Relaxed structures: C2/c Cu6Sn5(001) on Im-3m Ta(110)

2 cells of Cu6Sn5(001) on 10 of Ta(110), with [110] along [001]; the film is strained by +0.6% and −3.7% in the plane and +1.8% along its normal. The learned potential PET-MAD placed the film on the substrate, for up to three pairs of terminations. DFT then relaxed up to 6 Å on each side of the interface, with the rest of the substrate held and the rest of the film rigid, and the same atoms of each slab alone.

The interface (36 Cu, 30 Sn and 50 Ta atoms), relaxed in r2SCAN+rVV10:
116
Lattice="-3.8036 -5.3791 0 10.4599 -5.3791 0 0 0 38.4" pbc="T T F"
Ta 2.853 -8.071 6.85
Ta 5.706 -8.071 6.85
Ta -0.95 -5.382 6.85
Ta 1.902 -5.382 6.85
Ta 4.755 -5.382 6.85
Ta 7.608 -5.382 6.85
Ta -1.901 -2.692 6.85
Ta 0.951 -2.692 6.85
Ta 3.804 -2.692 6.85
Ta 0.001 -0.003 6.85
Ta 4.755 -9.414 9.056
Ta 0.951 -6.725 9.056
Ta 3.804 -6.725 9.056
Ta 6.657 -6.725 9.056
Ta -2.852 -4.035 9.056
Ta 0 -4.035 9.056
Ta 2.853 -4.035 9.056
Ta 5.706 -4.035 9.056
Ta -0.951 -1.346 9.056
Ta 1.902 -1.346 9.056
Ta 2.853 -8.069 11.42
Ta 5.705 -8.069 11.42
Ta -0.951 -5.379 11.42
Ta 1.902 -5.379 11.42
Ta 4.755 -5.379 11.42
Ta 7.607 -5.379 11.42
Ta -1.902 -2.69 11.42
Ta 0.951 -2.69 11.42
Ta 3.804 -2.69 11.42
Ta 0 0 11.42
Ta 4.75 -9.438 13.701
Ta 0.932 -6.729 13.721
Ta 3.807 -6.72 13.695
Ta 6.682 -6.707 13.705
Ta 0.011 -4.016 13.746
Ta 2.85 -4.027 13.734
Ta 5.689 -4.04 13.71
Ta -2.837 -4.045 13.775
Ta 1.887 -1.371 13.752
Ta -0.938 -1.345 13.778
Ta 5.765 -8.097 15.826
Ta 2.857 -8.04 15.92
Ta -0.921 -5.388 15.956
Ta 1.894 -5.418 15.992
Ta 4.685 -5.432 16
Ta 8.554 -7.974 16.121
Ta 10.428 -5.405 16.138
Ta 7.581 -5.349 16.088
Ta 0.968 -2.755 16.122
Ta 3.842 -2.667 16.058
Cu 4.493 -8.724 17.919
Cu 6.165 -6.813 18.021
Cu 2.906 -4.049 18.054
Cu 2.327 -1.564 18.107
Sn -2.059 -4.355 18.348
Sn 5.717 -4.135 18.303
Cu 0.534 -5.349 18.356
Sn 3.066 -6.585 18.675
Sn -0.36 -1.557 18.699
Cu 8.028 -5.461 18.916
Cu 4.27 -2.281 19.462
Cu 7.684 -7.702 19.72
Sn 1.643 -3.49 20.162
Sn 5.309 -8.79 20.308
Cu 4.149 -4.643 20.421
Cu -2.891 -4.658 20.715
Sn -0.494 -5.75 21.04
Sn 6.525 -5.761 21.163
Cu 4.061 -6.857 21.56
Cu 0.843 -1.508 21.643
Sn 1.606 -8.054 21.847
Sn -1.646 -2.706 21.973
Cu 3.958 -9.142 22.594
Cu 0.702 -3.789 22.636
Sn 3.122 -4.787 22.917
Sn 6.386 -10.185 22.994
Cu 0.74 -6.086 23.549
Cu 7.871 -6.086 23.549
Cu 2.926 -7.249 24.028
Sn 5.499 -7.226 23.99
Cu -0.402 -1.869 24.028
Sn 2.171 -1.847 23.99
Cu 7.783 -8.412 24.477
Cu 4.455 -3.033 24.477
Sn -0.427 -4.313 25.11
Sn 6.705 -4.313 25.11
Cu -2.933 -5.357 25.422
Cu 4.199 -5.357 25.422
Sn 1.682 -6.43 26.191
Sn 8.814 -6.43 26.191
Cu 4.075 -7.594 26.495
Cu 0.747 -2.215 26.495
Sn 6.457 -8.784 26.776
Sn 3.129 -3.405 26.776
Cu 0.658 -4.446 27.585
Cu 7.789 -4.446 27.585
Sn -1.847 -5.482 27.85
Sn 5.285 -5.482 27.85
Cu 0.338 -6.771 28.481
Cu 7.47 -6.771 28.481
Cu 5.22 -7.957 28.893
Cu 1.892 -2.578 28.893
Sn 2.623 -7.919 28.968
Sn -0.705 -2.54 28.968
Cu 7.383 -9.105 29.355
Cu 4.055 -3.726 29.355
Sn 1.692 -5.101 30.154
Sn 8.824 -5.101 30.154
Cu 4.206 -6.006 30.291
Cu 0.878 -0.627 30.291
Cu 4.037 -8.305 31.144
Cu 0.708 -2.926 31.144
Sn 6.54 -7.2 31.191
Sn 3.212 -1.821 31.191
Sn -1.589 -4.093 31.603
Sn 5.543 -4.093 31.603

The strained slab of C2/c Cu6Sn5(001) alone (36 Cu and 30 Sn atoms), relaxed in r2SCAN+rVV10:
66
Lattice="-3.8036 -5.3791 0 10.4599 -5.3791 0 0 0 26.88" pbc="T T F"
Cu 3.819 -8.37 6.69
Sn -1.907 -4.09 6.652
Sn 5.224 -4.09 6.652
Cu 0.493 -2.99 6.69
Cu 0.277 -5.305 7.447
Cu 7.409 -5.305 7.447
Sn 2.611 -6.366 7.722
Sn 9.743 -6.367 7.725
Cu 5.21 -6.495 7.763
Cu 1.883 -1.115 7.762
Cu 7.405 -7.662 8.191
Cu 4.077 -2.282 8.191
Sn 5.114 -8.933 8.822
Sn 1.785 -3.553 8.823
Cu -2.96 -4.595 9.203
Cu 4.172 -4.595 9.204
Sn -0.626 -5.673 9.935
Sn 6.506 -5.673 9.935
Cu 4.043 -6.855 10.219
Cu 0.715 -1.475 10.22
Sn 1.636 -8.016 10.443
Sn -1.692 -2.638 10.443
Cu 3.983 -9.13 11.255
Cu 0.654 -3.751 11.256
Sn 6.398 -10.143 11.634
Sn 3.07 -4.764 11.634
Cu 0.722 -6.091 12.184
Cu 7.854 -6.091 12.184
Sn 5.482 -7.231 12.625
Sn 2.154 -1.852 12.625
Cu 2.909 -7.254 12.663
Cu -0.419 -1.875 12.663
Cu 7.766 -8.418 13.112
Cu 4.438 -3.039 13.112
Sn -0.444 -4.319 13.745
Sn 6.688 -4.319 13.745
Cu -2.95 -5.362 14.057
Cu 4.182 -5.362 14.057
Sn 1.665 -6.436 14.825
Sn 8.796 -6.436 14.825
Cu 4.058 -7.599 15.13
Cu 0.729 -2.22 15.13
Sn 6.44 -8.79 15.411
Sn 3.112 -3.41 15.411
Cu 0.64 -4.451 16.219
Cu 7.772 -4.451 16.219
Sn -1.864 -5.488 16.485
Sn 5.268 -5.488 16.485
Cu 0.321 -6.776 17.116
Cu 7.452 -6.776 17.116
Cu 5.203 -7.963 17.528
Cu 1.875 -2.584 17.528
Sn 2.606 -7.924 17.603
Sn -0.723 -2.545 17.603
Cu 7.366 -9.111 17.99
Cu 4.038 -3.732 17.99
Sn 1.675 -5.106 18.789
Sn 8.807 -5.106 18.789
Cu 4.189 -6.011 18.926
Cu 0.861 -0.632 18.926
Cu 4.019 -8.31 19.779
Sn 6.523 -7.206 19.826
Cu 0.691 -2.931 19.779
Sn 3.195 -1.827 19.826
Sn -1.606 -4.098 20.238
Sn 5.526 -4.098 20.238

The interface (36 Cu, 30 Sn and 50 Ta atoms), relaxed in r2SCAN+rVV10:
116
Lattice="-3.8036 -5.3791 0 10.4599 -5.3791 0 0 0 38.4" pbc="T T F"
Ta 2.853 -8.071 6.802
Ta 5.706 -8.071 6.802
Ta -0.95 -5.382 6.802
Ta 1.902 -5.382 6.802
Ta 4.755 -5.382 6.802
Ta 7.608 -5.382 6.802
Ta -1.901 -2.692 6.802
Ta 0.951 -2.692 6.802
Ta 3.804 -2.692 6.802
Ta 0.001 -0.003 6.802
Ta 4.755 -9.414 9.007
Ta 0.951 -6.725 9.007
Ta 3.804 -6.725 9.007
Ta 6.657 -6.725 9.007
Ta -2.852 -4.035 9.007
Ta 0 -4.035 9.007
Ta 2.853 -4.035 9.007
Ta 5.706 -4.035 9.007
Ta -0.951 -1.346 9.007
Ta 1.902 -1.346 9.007
Ta 2.853 -8.069 11.371
Ta 5.705 -8.069 11.371
Ta -0.951 -5.379 11.371
Ta 1.902 -5.379 11.371
Ta 4.755 -5.379 11.371
Ta 7.607 -5.379 11.371
Ta -1.902 -2.69 11.371
Ta 0.951 -2.69 11.371
Ta 3.804 -2.69 11.371
Ta 0 0 11.371
Ta 4.751 -9.405 13.642
Ta 6.628 -6.746 13.634
Ta 0.962 -6.696 13.729
Ta 3.774 -6.716 13.686
Ta -2.849 -4.044 13.697
Ta 0.007 -4.028 13.682
Ta 2.849 -4.018 13.728
Ta 5.682 -4.018 13.683
Ta -0.93 -1.338 13.667
Ta 1.943 -1.313 13.689
Ta 7.592 -5.387 15.768
Ta 8.522 -8.005 15.915
Ta 4.717 -5.369 15.948
Ta 1.02 -2.667 15.9
Ta 2.802 -8.104 15.979
Ta 5.672 -8.115 15.968
Ta 10.41 -5.397 16.049
Ta -0.876 -5.27 16.014
Ta 3.813 -2.63 16.054
Ta 1.949 -5.328 16.153
Cu 6.542 -6.431 17.835
Cu 8.36 -4.331 17.992
Cu -2.04 -6.282 18.061
Cu 2.321 -3.304 18.231
Sn 7.453 -9.137 18.314
Sn 4.055 -7.064 18.302
Sn -0.345 -2.318 18.308
Sn 5.277 -3.95 18.447
Sn 0.49 -6.225 18.669
Cu 2.798 -5.213 19.55
Cu 9.888 -5.372 19.712
Sn 7.428 -6.205 20.14
Cu 2.403 -7.509 20.406
Cu 3.93 -3.063 20.518
Cu -0.902 -2.232 20.79
Sn 4.676 -8.774 21.002
Cu 7.315 -8.795 20.965
Sn 1.408 -3.426 20.955
Cu -0.936 -4.625 21.363
Cu 5.991 -4.433 21.44
Sn 3.717 -5.758 21.973
Sn 0.562 -0.458 22.069
Cu 2.883 -1.542 22.345
Cu 6.09 -6.855 22.351
Sn 1.394 -7.898 23.038
Sn 8.499 -7.947 23.161
Cu 6.079 -9.149 23.394
Cu 2.751 -3.77 23.394
Sn 0.289 -4.947 23.68
Sn 7.421 -4.947 23.68
Cu 2.663 -6.024 24.453
Cu 9.795 -6.024 24.453
Sn 5.079 -7.06 24.807
Sn 1.751 -1.681 24.807
Cu 2.714 -8.361 25.388
Cu -0.614 -2.982 25.388
Sn 7.474 -9.501 25.829
Sn 4.145 -4.122 25.829
Cu 4.901 -9.524 25.867
Cu 1.572 -4.145 25.867
Cu -0.703 -5.309 26.316
Cu 6.429 -5.308 26.316
Sn 1.518 -6.609 26.944
Sn 8.65 -6.609 26.944
Cu 6.182 -7.635 27.268
Cu 2.854 -2.256 27.268
Sn 3.679 -8.721 28.062
Sn 0.351 -3.342 28.062
Cu 6.02 -9.871 28.299
Cu 2.692 -4.492 28.299
Sn -2.064 -5.667 28.556
Sn 5.068 -5.667 28.556
Cu 2.579 -6.729 29.343
Cu -0.749 -1.349 29.343
Sn 7.17 -7.795 29.841
Sn 3.842 -2.416 29.841
Cu -1.009 -3.617 30.337
Cu 6.123 -3.617 30.337
Cu -3.301 -4.857 30.685
Cu 3.831 -4.857 30.685
Sn 1.278 -4.912 30.853
Sn 8.409 -4.912 30.853
Cu -1.124 -5.911 31.082
Cu 6.008 -5.911 31.082
Sn 3.928 -7.316 31.689
Sn 0.6 -1.937 31.689

The strained slab of C2/c Cu6Sn5(001) alone (36 Cu and 30 Sn atoms), relaxed in r2SCAN+rVV10:
66
Lattice="-3.8036 -5.3791 0 10.4599 -5.3791 0 0 0 26.88" pbc="T T F"
Cu -1.381 -6.101 6.521
Cu 5.75 -6.1 6.522
Sn 3.546 -7.323 6.82
Sn 0.218 -1.943 6.82
Sn -2.076 -3.82 7.286
Sn 5.055 -3.82 7.285
Cu 5.977 -8.277 7.424
Cu 2.648 -2.898 7.424
Cu 2.754 -5.203 8.279
Cu 9.886 -5.203 8.279
Sn 0.231 -6.136 8.481
Sn 7.363 -6.136 8.481
Cu 2.371 -7.476 9.264
Cu -0.957 -2.097 9.264
Sn 4.645 -8.667 9.619
Sn 1.317 -3.288 9.62
Cu 7.259 -8.653 9.651
Cu 3.931 -3.274 9.651
Cu -1.043 -4.448 10.095
Cu 6.089 -4.448 10.095
Sn 3.784 -5.746 10.702
Sn 0.456 -0.367 10.702
Cu -0.956 -6.789 11.014
Cu 6.176 -6.789 11.014
Sn 1.396 -7.84 11.817
Sn 8.528 -7.84 11.817
Cu 6.077 -9.044 12.073
Cu 2.749 -3.665 12.073
Sn 0.288 -4.842 12.359
Sn 7.42 -4.842 12.359
Cu 2.662 -5.919 13.132
Cu 9.794 -5.919 13.132
Sn 5.077 -6.955 13.486
Sn 1.749 -1.576 13.486
Cu 2.712 -8.256 14.067
Cu -0.616 -2.877 14.067
Cu 4.899 -9.419 14.546
Sn 7.472 -9.396 14.508
Cu 1.571 -4.04 14.546
Sn 4.144 -4.017 14.508
Cu -0.704 -5.204 14.995
Cu 6.428 -5.204 14.995
Sn 1.517 -6.505 15.623
Sn 8.648 -6.505 15.623
Cu 6.181 -7.53 15.947
Cu 2.852 -2.151 15.947
Sn 3.678 -8.616 16.741
Sn 0.349 -3.237 16.741
Cu 6.018 -9.766 16.977
Cu 2.69 -4.387 16.977
Sn -2.066 -5.562 17.235
Sn 5.066 -5.562 17.235
Cu 2.578 -6.624 18.022
Cu -0.75 -1.245 18.022
Sn 7.169 -7.691 18.52
Sn 3.84 -2.311 18.52
Cu -1.011 -3.512 19.016
Cu 6.121 -3.512 19.016
Cu -3.302 -4.752 19.364
Cu 3.829 -4.752 19.364
Sn 1.276 -4.808 19.532
Sn 8.408 -4.808 19.532
Cu -1.126 -5.806 19.761
Cu 6.006 -5.806 19.761
Sn 3.927 -7.211 20.368
Sn 0.599 -1.832 20.368

The interface (36 Cu, 30 Sn and 50 Ta atoms), relaxed in r2SCAN+rVV10:
116
Lattice="-3.8036 -5.3791 0 10.4599 -5.3791 0 0 0 38.4" pbc="T T F"
Ta 2.853 -8.071 6.862
Ta 5.706 -8.071 6.862
Ta -0.95 -5.382 6.862
Ta 1.902 -5.382 6.862
Ta 4.755 -5.382 6.862
Ta 7.608 -5.382 6.862
Ta -1.901 -2.692 6.862
Ta 0.951 -2.692 6.862
Ta 3.804 -2.692 6.862
Ta 0.001 -0.003 6.862
Ta 4.755 -9.414 9.067
Ta 0.951 -6.725 9.067
Ta 3.804 -6.725 9.067
Ta 6.657 -6.725 9.067
Ta -2.852 -4.035 9.067
Ta 0 -4.035 9.067
Ta 2.853 -4.035 9.067
Ta 5.706 -4.035 9.067
Ta -0.951 -1.346 9.067
Ta 1.902 -1.346 9.067
Ta 2.853 -8.069 11.432
Ta 5.705 -8.069 11.432
Ta -0.951 -5.379 11.432
Ta 1.902 -5.379 11.432
Ta 4.755 -5.379 11.432
Ta 7.607 -5.379 11.432
Ta -1.902 -2.69 11.432
Ta 0.951 -2.69 11.432
Ta 3.804 -2.69 11.432
Ta 0 0 11.432
Ta 0.97 -6.705 13.739
Ta 3.824 -6.725 13.731
Ta 2.845 -4.053 13.734
Ta -0.012 -4.035 13.741
Ta 5.712 -4.034 13.721
Ta 1.908 -1.337 13.743
Ta 4.767 -9.413 13.751
Ta 7.607 -9.407 13.768
Ta 6.671 -6.731 13.766
Ta -0.949 -1.345 13.755
Ta 3.78 -2.698 15.92
Ta 2.838 -8.05 15.971
Ta 4.791 -5.351 15.977
Ta -0.914 -5.336 16.047
Ta 0.949 -2.752 15.983
Ta 0.01 -0.027 16.046
Ta 5.722 -8.129 16.061
Ta 8.54 -8.024 16.074
Ta 1.932 -5.391 16.146
Ta 7.644 -5.351 16.067
Cu 0.894 -7.13 18.067
Cu 3.273 -4.035 18.139
Cu 7.44 -9.337 18.192
Cu 6.836 -6.897 18.18
Sn 4.093 -6.789 18.248
Sn 1.934 -1.349 18.256
Sn 6.044 -4.158 18.404
Sn -0.332 -3.687 18.444
Sn 9.094 -5.583 18.718
Sn 1.732 -5.543 19.839
Cu 8.479 -7.846 20.188
Cu 0.336 -1.602 20.286
Sn 5.987 -8.361 20.541
Cu 5.21 -2.811 20.549
Cu 3.68 -7.156 20.667
Sn 2.626 -2.871 20.741
Cu 7.408 -4.266 20.787
Cu 0.06 -3.958 21.116
Sn -2.217 -5.168 21.689
Sn 5.044 -5.268 21.753
Cu 0.197 -6.313 22.049
Cu 7.352 -6.402 22.051
Sn -0.771 -2.006 22.736
Sn 2.524 -7.433 22.896
Cu 7.225 -8.596 23.139
Cu 3.933 -3.224 23.092
Sn 1.43 -4.409 23.375
Sn 8.562 -4.409 23.375
Cu -3.328 -5.486 24.148
Cu 3.804 -5.486 24.148
Sn -0.912 -6.521 24.501
Sn 6.22 -6.521 24.501
Cu 3.855 -7.823 25.083
Cu 0.527 -2.443 25.083
Sn -1.845 -3.584 25.524
Sn 5.286 -3.583 25.524
Cu 6.041 -8.986 25.561
Cu 2.713 -3.606 25.561
Cu 0.438 -4.77 26.01
Cu 7.57 -4.77 26.01
Sn 2.688 -6.05 26.644
Sn 9.82 -6.05 26.644
Cu 0.178 -7.09 26.942
Cu 7.31 -7.09 26.942
Sn 4.819 -8.197 27.761
Sn 1.49 -2.818 27.761
Cu 7.164 -9.33 28.008
Cu 3.836 -3.951 28.008
Sn -0.913 -5.123 28.289
Sn 6.219 -5.123 28.289
Cu 3.77 -6.191 29.061
Cu 0.442 -0.812 29.061
Sn 1.301 -7.236 29.376
Sn 8.433 -7.236 29.376
Cu 3.483 -8.516 30.058
Cu 0.155 -3.137 30.058
Cu -2.159 -4.301 30.415
Cu 4.973 -4.301 30.415
Sn 5.696 -9.83 30.616
Sn 2.367 -4.45 30.616
Cu -0.044 -5.483 30.819
Cu 7.088 -5.483 30.819
Cu 7.084 -7.828 31.497
Cu 3.756 -2.449 31.497
Sn 4.767 -6.678 31.596
Sn 1.439 -1.298 31.596

The strained slab of C2/c Cu6Sn5(001) alone (36 Cu and 30 Sn atoms), relaxed in r2SCAN+rVV10:
66
Lattice="-3.8036 -5.3791 0 10.4599 -5.3791 0 0 0 26.88" pbc="T T F"
Sn 4.962 -6.761 6.6
Sn 1.639 -1.378 6.6
Cu 7.274 -7.8 7.131
Sn -0.749 -3.569 7.078
Sn 6.384 -3.569 7.08
Cu 3.948 -2.423 7.13
Cu -3.218 -4.742 7.928
Cu 3.913 -4.743 7.927
Sn 1.345 -5.687 8.025
Sn 8.478 -5.687 8.026
Cu 3.553 -7.008 8.924
Cu 0.226 -1.629 8.922
Sn 5.857 -8.227 9.31
Cu 8.465 -8.165 9.349
Sn 2.528 -2.848 9.309
Cu 5.136 -2.786 9.35
Cu 0.168 -3.988 9.762
Cu 7.299 -3.988 9.761
Sn -2.159 -5.268 10.345
Sn 4.972 -5.268 10.345
Cu 0.245 -6.309 10.687
Cu 7.378 -6.309 10.686
Sn 2.614 -7.355 11.476
Sn -0.715 -1.976 11.476
Cu 7.291 -8.566 11.752
Cu 3.963 -3.187 11.751
Sn 4.817 -9.748 12.027
Sn 1.489 -4.369 12.027
Cu -3.269 -5.446 12.8
Cu 3.863 -5.446 12.8
Sn -0.854 -6.481 13.153
Sn 6.278 -6.481 13.153
Cu 3.913 -7.783 13.735
Cu 0.585 -2.403 13.735
Cu 6.1 -8.945 14.214
Cu 2.772 -3.566 14.214
Sn -1.787 -3.543 14.176
Sn 5.345 -3.543 14.176
Cu 0.497 -4.73 14.663
Cu 7.628 -4.73 14.663
Sn 2.747 -6.01 15.296
Sn 9.879 -6.01 15.296
Cu 0.236 -7.05 15.594
Cu 7.368 -7.05 15.594
Sn 4.877 -8.157 16.413
Sn 1.549 -2.778 16.413
Cu 7.223 -9.29 16.661
Cu 3.894 -3.911 16.661
Sn -0.854 -5.082 16.941
Sn 6.277 -5.082 16.941
Cu 3.828 -6.151 17.713
Cu 0.5 -0.772 17.713
Sn 1.359 -7.195 18.028
Sn 8.491 -7.195 18.028
Cu 3.542 -8.476 18.71
Cu 0.214 -3.097 18.71
Cu -2.1 -4.261 19.067
Cu 5.032 -4.261 19.067
Sn 5.754 -9.789 19.268
Sn 2.426 -4.41 19.268
Cu 0.015 -5.443 19.472
Cu 7.147 -5.443 19.472
Cu 7.143 -7.788 20.149
Cu 3.815 -2.409 20.149
Sn 4.826 -6.638 20.248
Sn 1.498 -1.258 20.248
